Relaxed structures from a DFT study of Si on Hf's site in HfO2 (Pca21)

They can include metastable forms and reference structures, such as a clean host or a free molecule. Learned potentials proposed many of the starting structures, and made any amorphous part.

A periodic cell (Hf47O96Si, charge -1, net moment 1 μB), relaxed in DD-r2SCAN (21.2% exact exchange):
144
Lattice="-5.2256 -10.0338 5.043 -5.2256 5.0169 -10.086 5.2256 -5.0169 -10.086" pbc="T T T"
Hf -0.172 -1.162 -17.653
O -1.39 -4.861 -16.382
O -1.385 0.192 -16.388
O -0.7 -2.17 -15.841
Hf -2.459 -6.199 -15.098
Hf 0.176 -3.847 -15.127
Hf -2.436 -1.165 -15.119
O -3.831 -5.202 -13.884
O -1.219 -4.801 -13.859
O -3.818 -0.185 -13.863
O -1.204 0.179 -13.869
O -4.52 -7.872 -13.332
O -1.936 -7.133 -13.266
O -4.525 -2.858 -13.318
O 0.687 -2.855 -13.312
O -1.918 -2.153 -13.306
Hf -2.77 -8.891 -12.635
Hf -5.397 -6.191 -12.617
Hf -0.195 -6.142 -12.584
Hf -2.79 -3.84 -12.609
Hf 2.433 -3.829 -12.592
Hf -0.17 -1.16 -12.598
Hf -2.773 1.185 -12.592
O -4.01 -5.211 -11.377
O -3.998 -10.231 -11.349
O -1.38 -9.814 -11.33
O 1.193 -5.189 -11.338
O -1.404 -4.814 -11.341
O 3.789 -4.834 -11.346
O -4.012 -0.191 -11.335
O -1.403 0.183 -11.339
O -3.307 -7.883 -10.779
O -5.921 -7.18 -10.82
O -0.69 -7.164 -10.801
O -3.312 -2.856 -10.8
O 1.905 -2.854 -10.782
O -0.702 -2.159 -10.779
O -5.912 -2.138 -10.759
O -3.319 2.172 -10.795
Hf -2.428 -11.193 -10.088
Hf -5.045 -8.85 -10.067
Hf 0.165 -8.863 -10.076
Hf -2.453 -6.198 -10.091
Hf 2.762 -6.193 -10.087
Hf -5.06 -3.858 -10.097
Hf 0.157 -3.841 -10.063
Hf -2.445 -1.18 -10.066
Hf -5.045 1.181 -10.083
O -3.839 -5.184 -8.889
O -6.443 -4.812 -8.86
O -3.821 -10.223 -8.82
O -1.211 -9.842 -8.818
O 1.386 -5.211 -8.821
O -1.233 -4.832 -8.818
O 3.986 -4.821 -8.827
O -3.834 -0.197 -8.816
O -6.434 0.194 -8.822
O -1.218 0.171 -8.816
O -1.923 -12.187 -8.268
O -4.525 -7.87 -8.252
O 0.713 -7.868 -8.268
O -7.124 -7.211 -8.324
O -1.903 -7.183 -8.283
O 3.309 -7.181 -8.278
O -4.526 -2.865 -8.25
O 0.691 -2.87 -8.255
O -4.532 2.147 -8.254
O -1.925 -2.173 -8.238
O -7.131 -2.146 -8.221
Hf -0.169 -11.2 -7.563
Hf -0.17 -6.182 -7.553
Hf -8.01 -3.874 -7.563
Hf -2.809 -3.918 -7.554
Hf 2.447 -3.851 -7.559
Hf -5.373 -1.163 -7.575
Hf -2.771 1.179 -7.56
Hf -2.792 -8.85 -7.545
Hf 2.452 -8.869 -7.546
Hf -5.394 -6.145 -7.5
Hf -0.174 -1.178 -7.55
O -3.81 -5.407 -6.432
O -6.765 -4.98 -6.424
O -4.013 -10.239 -6.3
O 1.213 -10.226 -6.303
O -1.39 -9.844 -6.309
O -9.309 -5.178 -6.303
O 1.242 -5.223 -6.298
O -1.338 -4.772 -6.289
O -3.99 -0.206 -6.294
O -1.384 0.211 -6.298
O -0.704 -12.195 -5.763
O -0.694 -7.166 -5.76
O 1.907 -2.853 -5.76
O -3.269 -7.946 -5.679
O 1.925 -7.884 -5.738
O -5.909 -7.198 -5.734
O -8.512 -2.864 -5.736
O -3.375 -2.875 -5.669
O -0.716 -2.147 -5.724
O -3.304 2.153 -5.737
O -5.826 -2.118 -5.621
Hf 0.147 -13.883 -5.038
Hf -2.448 -11.191 -5.043
Hf -5.052 -8.863 -5.018
Hf 0.158 -8.857 -5.047
Hf -2.471 -6.162 -5.044
Hf -7.652 -6.144 -5.028
Hf 0.182 -3.851 -5.037
Hf -2.408 -1.124 -5.019
Si -4.854 -3.285 -4.939
O -3.833 -10.248 -3.772
O -1.216 -9.848 -3.795
O -9.114 -5.231 -3.789
O -1.198 -4.83 -3.775
O -3.831 -0.18 -3.771
O -1.222 0.201 -3.782
O -3.776 -5.248 -3.724
O -6.552 -4.834 -3.745
O -4.542 -2.806 -3.356
O -1.916 -12.199 -3.24
O -4.533 -7.881 -3.206
O -7.121 -7.208 -3.23
O -1.888 -7.193 -3.196
O 0.691 -2.86 -3.214
O -1.929 -2.163 -3.231
Hf -5.397 -6.118 -2.583
Hf -2.79 -8.858 -2.525
Hf -0.167 -6.191 -2.509
Hf -2.768 -3.891 -2.53
Hf -0.177 -1.172 -2.513
O -4.012 -10.223 -1.256
O -1.39 -9.838 -1.28
O -1.404 -4.823 -1.257
O -4.015 -5.196 -1.244
O -3.345 -2.835 -0.764
O -3.29 -7.883 -0.684
O -5.916 -7.154 -0.708
O -0.716 -2.162 -0.701
Hf -2.432 -11.2 0.004
Hf -5.05 -8.837 -0.005
Hf -2.442 -6.188 0.02
O -3.836 -10.241 1.261
O -3.819 -5.198 1.268
O -4.537 -7.867 1.805

A periodic cell (Hf47O96Si, charge +1, net moment 1 μB), relaxed in r2SCAN:
144
Lattice="-5.2462 -10.0603 5.0588 -5.2462 5.0301 -10.1176 5.2462 -5.0301 -10.1176" pbc="T T T"
Hf -0.164 -1.176 -17.708
O -1.424 -4.83 -16.427
O -1.409 0.185 -16.423
O -0.702 -2.154 -15.88
Hf -2.463 -6.207 -15.17
Hf 0.141 -3.847 -15.152
Hf -2.47 -1.183 -15.151
O -3.799 -5.216 -13.893
O -1.213 -4.837 -13.888
O -3.845 -0.179 -13.895
O -1.22 0.207 -13.879
O -4.562 -7.895 -13.38
O -1.921 -7.209 -13.36
O -1.927 -2.165 -13.367
O -4.525 -2.848 -13.346
O 0.697 -2.848 -13.348
Hf -2.8 -8.897 -12.657
Hf -5.407 -6.21 -12.632
Hf -0.18 -6.214 -12.634
Hf -2.792 -3.843 -12.627
Hf 2.445 -3.834 -12.624
Hf -0.172 -1.162 -12.642
Hf -2.8 1.165 -12.618
O -4.029 -10.256 -11.391
O -1.414 -9.866 -11.379
O -4.063 -5.202 -11.369
O -1.413 -4.836 -11.356
O 3.817 -4.843 -11.373
O -4.028 -0.206 -11.351
O 1.189 -5.22 -11.348
O -1.423 0.21 -11.295
O -3.336 -7.878 -10.852
O -0.731 -2.182 -10.868
O -5.968 -7.239 -10.849
O -0.712 -7.196 -10.821
O -3.297 -2.856 -10.769
O 1.882 -2.851 -10.802
O -5.966 -2.195 -10.84
O -3.349 2.177 -10.834
Hf 0.127 -3.846 -10.153
Hf -2.451 -11.224 -10.11
Hf -5.062 -8.897 -10.106
Hf 0.175 -8.881 -10.114
Hf -2.462 -6.214 -10.101
Hf 2.774 -6.181 -10.088
Hf -5.075 -3.85 -10.093
Hf -2.396 -1.171 -10.056
Hf -5.08 1.178 -10.113
O -3.834 -10.247 -8.868
O -1.199 -9.87 -8.854
O -3.835 -5.224 -8.838
O 1.395 -5.018 -8.812
O -6.449 -4.845 -8.842
O -1.208 -4.783 -8.821
O 4.042 -4.831 -8.837
O -3.761 -0.168 -8.818
O -6.443 0.182 -8.841
O -0.984 0 -8.698
O -1.929 -12.216 -8.292
O -4.535 -7.881 -8.338
O 0.723 -7.835 -8.329
O -7.171 -7.199 -8.297
O -1.913 -7.178 -8.301
O 3.305 -7.17 -8.289
O -4.48 -2.821 -8.302
O -7.148 -2.181 -8.3
O -4.561 2.158 -8.284
O 0.428 -2.375 -8.207
O -1.809 -2.137 -8.108
Hf -0.158 -11.242 -7.587
Hf -2.796 -8.88 -7.582
Hf 2.456 -8.883 -7.581
Hf -5.41 -6.223 -7.563
Hf -0.175 -6.189 -7.561
Hf -8.052 -3.867 -7.618
Hf -5.414 -1.163 -7.563
Hf -2.806 -3.898 -7.548
Hf 2.516 -3.854 -7.5
Hf -2.804 1.204 -7.549
Si -0.453 -1.121 -7.305
O -4.043 -10.249 -6.365
O -9.281 -5.224 -6.368
O -1.481 0.066 -6.353
O 1.213 -10.248 -6.317
O -1.399 -9.847 -6.322
O -4.036 -5.203 -6.318
O 1.202 -5.201 -6.301
O -6.66 -4.827 -6.326
O -1.414 -4.833 -6.291
O -4.072 -0.186 -6.283
O -0.693 -12.242 -5.789
O -3.344 -7.85 -5.834
O 1.921 -7.883 -5.777
O -5.946 -7.201 -5.774
O -0.696 -7.192 -5.773
O -8.569 -2.867 -5.791
O -3.331 -2.873 -5.753
O 1.904 -2.871 -5.75
O -5.945 -2.161 -5.766
O -0.691 -2.112 -5.817
O -3.327 2.159 -5.759
Hf 0.173 -13.925 -5.074
Hf -2.442 -11.215 -5.078
Hf -7.688 -6.208 -5.082
Hf -5.044 -8.919 -4.995
Hf 0.176 -8.891 -5.045
Hf -2.46 -6.221 -5.04
Hf -5.095 -3.858 -5.047
Hf 0.145 -3.832 -5.041
Hf -2.526 -1.192 -5.007
O -3.604 -10.024 -3.969
O -1.111 -9.906 -3.773
O -9.082 -5.236 -3.811
O -3.839 -5.209 -3.788
O -6.472 -4.848 -3.791
O -1.214 -4.833 -3.771
O -3.852 -0.182 -3.751
O -1.239 0.202 -3.802
O -4.523 -7.833 -3.252
O -7.154 -7.247 -3.292
O -1.902 -7.213 -3.26
O -1.916 -2.188 -3.254
O -2.014 -12.225 -3.238
O -4.542 -2.857 -3.238
O 0.699 -2.853 -3.232
Hf -2.788 -8.893 -2.541
Hf -5.418 -6.198 -2.535
Hf -0.164 -6.197 -2.518
Hf -2.793 -3.871 -2.513
Hf -0.192 -1.169 -2.534
O -4.311 -10.297 -1.518
O -1.48 -9.919 -1.252
O -4.035 -5.243 -1.251
O -1.416 -4.852 -1.243
O -5.988 -7.243 -0.757
O -3.346 -7.956 -0.69
O -3.327 -2.849 -0.715
O -0.725 -2.159 -0.702
Hf -5.107 -8.921 -0.051
Hf -2.446 -11.276 0.021
Hf -2.461 -6.236 0.011
O -3.856 -10.259 1.175
O -3.824 -5.209 1.274
O -4.546 -7.896 1.785

A periodic cell (Hf47O96Si), relaxed in r2SCAN:
144
Lattice="-5.2462 -10.0603 5.0588 -5.2462 5.0301 -10.1176 5.2462 -5.0301 -10.1176" pbc="T T T"
O -0.851 -0.146 -18.842
Si -0.341 -1.347 -17.568
O -1.43 -4.843 -16.407
O -1.492 0.142 -16.448
O -0.689 -2.142 -16.015
Hf -2.466 -6.224 -15.16
Hf 0.139 -3.84 -15.158
Hf -2.503 -1.164 -15.171
Hf -5.034 -8.938 -15.106
O -3.834 -5.213 -13.898
O -1.211 -4.841 -13.887
O -3.84 -0.186 -13.878
O -1.229 0.191 -13.924
O -4.523 -7.852 -13.36
O -1.903 -7.214 -13.375
O 0.698 -2.859 -13.354
O -1.902 -2.2 -13.416
O -4.545 -2.862 -13.341
Hf -2.767 -8.901 -12.657
Hf -0.191 -1.175 -12.658
Hf -5.413 -6.213 -12.645
Hf -0.161 -6.199 -12.629
Hf -2.788 -3.864 -12.635
Hf 2.444 -3.869 -12.608
Hf -2.802 1.189 -12.625
O -4.282 -10.37 -11.663
O -1.459 -9.914 -11.368
O -4.037 -5.251 -11.366
O -1.427 -4.858 -11.358
O -1.423 0.18 -11.387
O 1.202 -5.228 -11.346
O 3.817 -4.824 -11.274
O -4.052 -0.177 -11.338
O -5.991 -7.243 -10.868
O -3.355 -7.974 -10.818
O -0.726 -7.231 -10.838
O -3.329 -2.849 -10.837
O 1.891 -2.847 -10.837
O -5.956 -2.172 -10.816
O -0.729 -2.17 -10.837
O -3.33 2.169 -10.797
Hf -5.123 -8.975 -10.227
Hf -2.444 -11.274 -10.104
Hf 0.17 -8.888 -10.091
Hf -2.469 -6.249 -10.111
Hf -5.07 -3.855 -10.114
Hf 0.168 -3.848 -10.101
Hf -2.472 -1.148 -10.092
Hf -5.093 1.217 -10.077
Hf 2.865 -6.227 -10.01
O -3.866 -10.268 -8.957
O -6.445 -4.847 -8.854
O -1.212 0.205 -8.858
O -1.213 -9.877 -8.841
O -3.82 -5.214 -8.846
O 1.504 -5.167 -8.814
O -1.192 -4.858 -8.839
O -3.845 -0.067 -8.807
O -6.459 0.221 -8.813
O -1.932 -12.227 -8.288
O -4.551 -7.906 -8.345
O 0.73 -7.858 -8.305
O -7.179 -7.187 -8.289
O -1.915 -7.209 -8.297
O 0.674 -2.852 -8.276
O -4.533 -2.829 -8.32
O -7.162 -2.164 -8.299
O -1.939 -2.154 -8.302
O -4.623 2.45 -8.209
O 3.379 -7.178 -8.133
Hf -0.165 -11.254 -7.56
Hf -2.818 -8.9 -7.629
Hf -5.395 -6.228 -7.596
Hf -0.171 -6.201 -7.562
Hf -8.046 -3.859 -7.579
Hf -2.791 -3.854 -7.581
Hf -5.423 -1.169 -7.56
Hf -0.189 -1.151 -7.591
Hf 2.444 -8.901 -7.549
Hf 2.427 -3.815 -7.505
Hf -2.82 1.262 -7.545
O -4.034 -10.257 -6.373
O -9.29 -5.23 -6.366
O 1.198 -10.233 -6.306
O -1.418 -9.859 -6.324
O -4.031 -5.221 -6.315
O 1.159 -5.208 -6.281
O -6.642 -4.824 -6.321
O -1.43 -4.827 -6.302
O -4.068 -0.167 -6.294
O -1.437 0.216 -6.325
O -0.697 -12.241 -5.773
O -3.316 -7.899 -5.8
O -5.918 -7.219 -5.801
O -0.699 -7.192 -5.768
O -8.594 -2.824 -5.837
O -3.325 -2.839 -5.786
O -5.947 -2.169 -5.766
O -0.713 -2.141 -5.765
O 1.906 -7.895 -5.748
O 1.889 -2.847 -5.748
O -3.33 2.148 -5.719
Hf -2.435 -11.245 -5.083
Hf -5.067 -8.903 -5.076
Hf -7.657 -6.198 -5.069
Hf -2.473 -1.154 -5.053
Hf 0.154 -8.887 -5.04
Hf -2.459 -6.215 -5.049
Hf -5.058 -3.856 -5.045
Hf 0.126 -3.836 -5.027
O -8.795 -4.976 -3.99
O -3.83 -10.269 -3.814
O -1.22 -9.896 -3.785
O -3.776 -5.21 -3.77
O -6.322 -4.868 -3.768
O -1.202 -4.839 -3.76
O -3.845 -0.182 -3.772
O -1.224 0.21 -3.759
O -1.893 -12.315 -3.305
O -4.526 -7.894 -3.276
O -1.924 -2.164 -3.26
O -7.15 -7.187 -3.244
O -1.904 -7.216 -3.246
O -4.519 -2.847 -3.221
O 0.696 -2.848 -3.226
Hf -2.793 -8.897 -2.538
Hf -5.377 -6.214 -2.515
Hf -0.169 -6.203 -2.5
Hf -2.776 -3.836 -2.497
Hf -0.18 -1.165 -2.521
O -4.036 -10.248 -1.278
O -1.413 -9.871 -1.259
O -4.045 -5.199 -1.242
O -1.411 -4.84 -1.227
O -0.721 -2.197 -0.753
O -3.335 -7.877 -0.738
O -5.95 -7.219 -0.714
O -3.299 -2.854 -0.646
Hf -2.448 -11.219 0.015
Hf -5.075 -8.896 0.003
Hf -2.458 -6.208 0.023
O -3.84 -10.248 1.247
O -3.837 -5.22 1.287
O -4.539 -7.884 1.781

A periodic cell (Hf47O96Si, charge -1, net moment 1 μB), relaxed in r2SCAN:
144
Lattice="-5.2462 -10.0603 5.0588 -5.2462 5.0301 -10.1176 5.2462 -5.0301 -10.1176" pbc="T T T"
Hf -0.173 -1.165 -17.71
O -1.4 -4.873 -16.431
O -1.395 0.194 -16.438
O -3.311 -2.875 -15.874
O -0.701 -2.177 -15.89
Hf 0.178 -3.857 -15.176
Hf -2.445 -1.168 -15.169
Hf -2.468 -6.217 -15.148
O -3.842 -5.218 -13.926
O -1.22 -4.811 -13.9
O -3.829 -0.188 -13.904
O -1.205 0.181 -13.911
O -4.54 -7.892 -13.374
O -4.545 -2.865 -13.359
O 0.688 -2.861 -13.353
O -1.944 -7.153 -13.307
O -1.927 -2.159 -13.347
Hf -2.781 -8.915 -12.678
Hf -5.419 -6.208 -12.659
Hf -2.802 -3.85 -12.651
Hf -0.197 -6.156 -12.625
Hf 2.442 -3.839 -12.634
Hf -0.171 -1.163 -12.64
Hf -2.785 1.188 -12.634
O -4.017 -10.259 -11.383
O -1.389 -9.838 -11.366
O -4.031 -5.227 -11.411
O 1.193 -5.205 -11.37
O -1.414 -4.824 -11.374
O 3.8 -4.845 -11.379
O -4.033 -0.194 -11.368
O -1.413 0.186 -11.373
O -5.942 -7.2 -10.853
O -3.318 -7.903 -10.813
O -0.69 -7.184 -10.834
O -3.324 -2.863 -10.833
O 1.915 -2.86 -10.815
O -0.703 -2.165 -10.812
O -5.934 -2.145 -10.794
O -3.329 2.178 -10.828
Hf -2.437 -11.222 -10.123
Hf -5.063 -8.873 -10.101
Hf 0.167 -8.886 -10.11
Hf -2.462 -6.215 -10.125
Hf 2.774 -6.21 -10.121
Hf -5.08 -3.869 -10.131
Hf 0.158 -3.85 -10.096
Hf -2.454 -1.183 -10.1
Hf -5.064 1.184 -10.117
O -3.849 -5.199 -8.916
O -6.463 -4.824 -8.885
O 4.007 -4.832 -8.852
O -3.832 -10.252 -8.846
O -1.212 -9.866 -8.846
O 1.397 -5.226 -8.847
O -1.233 -4.843 -8.843
O -3.844 -0.2 -8.841
O -6.454 0.196 -8.847
O -1.218 0.174 -8.842
O -1.932 -12.22 -8.294
O -4.546 -7.89 -8.277
O 0.713 -7.889 -8.293
O -7.155 -7.231 -8.349
O -1.913 -7.202 -8.308
O 3.32 -7.2 -8.303
O -4.545 -2.873 -8.275
O 0.693 -2.877 -8.28
O -1.934 -2.179 -8.262
O -4.55 2.154 -8.281
O -7.161 -2.154 -8.248
Hf -0.17 -11.23 -7.59
Hf -2.804 -8.873 -7.571
Hf 2.462 -8.893 -7.572
Hf -0.17 -6.199 -7.579
Hf -8.041 -3.884 -7.589
Hf -2.821 -3.928 -7.579
Hf 2.456 -3.861 -7.584
Hf -5.395 -1.168 -7.599
Hf -0.177 -1.181 -7.576
Hf -2.783 1.182 -7.585
Hf -5.416 -6.16 -7.525
O -3.832 -5.421 -6.448
O -6.792 -4.99 -6.441
O -4.033 -10.268 -6.317
O 1.213 -10.255 -6.322
O -1.4 -9.869 -6.328
O -9.349 -5.194 -6.32
O 1.242 -5.239 -6.316
O -1.348 -4.783 -6.307
O -4.01 -0.208 -6.311
O -1.394 0.214 -6.315
O -0.705 -12.227 -5.781
O -5.931 -7.215 -5.751
O -0.696 -7.186 -5.777
O -8.544 -2.872 -5.754
O 1.916 -2.86 -5.778
O -3.316 2.16 -5.755
O -3.281 -7.965 -5.698
O -3.386 -2.885 -5.685
O -0.717 -2.153 -5.742
O -5.852 -2.13 -5.64
Hf 0.148 -13.918 -5.056
Hf -2.458 -11.22 -5.062
Hf 0.16 -8.881 -5.067
Hf -2.48 -6.177 -5.064
Hf 0.183 -3.862 -5.055
Hf -5.071 -8.886 -5.036
Hf -7.683 -6.161 -5.046
Hf -2.417 -1.128 -5.037
Si -4.874 -3.302 -4.95
O -3.844 -10.276 -3.782
O -1.217 -9.872 -3.806
O -9.144 -5.247 -3.799
O -6.57 -4.84 -3.763
O -1.199 -4.841 -3.785
O -3.841 -0.182 -3.78
O -1.222 0.202 -3.792
O -3.791 -5.258 -3.741
O -4.561 -2.813 -3.358
O -1.926 -12.232 -3.25
O -4.553 -7.899 -3.217
O -7.151 -7.225 -3.239
O -1.899 -7.211 -3.204
O 0.691 -2.868 -3.224
O -1.937 -2.169 -3.24
Hf -5.419 -6.133 -2.594
Hf -2.803 -8.881 -2.534
Hf -0.169 -6.208 -2.52
Hf -2.778 -3.901 -2.539
Hf -0.178 -1.175 -2.524
O -4.032 -10.251 -1.257
O -1.4 -9.862 -1.282
O -1.414 -4.834 -1.258
O -4.035 -5.212 -1.249
O -3.354 -2.844 -0.763
O -3.302 -7.902 -0.686
O -5.938 -7.174 -0.71
O -0.716 -2.168 -0.702
Hf -2.441 -11.229 0.002
Hf -5.07 -8.86 -0.007
Hf -2.45 -6.205 0.018
O -3.846 -10.27 1.268
O -3.83 -5.214 1.273
O -4.557 -7.888 1.812
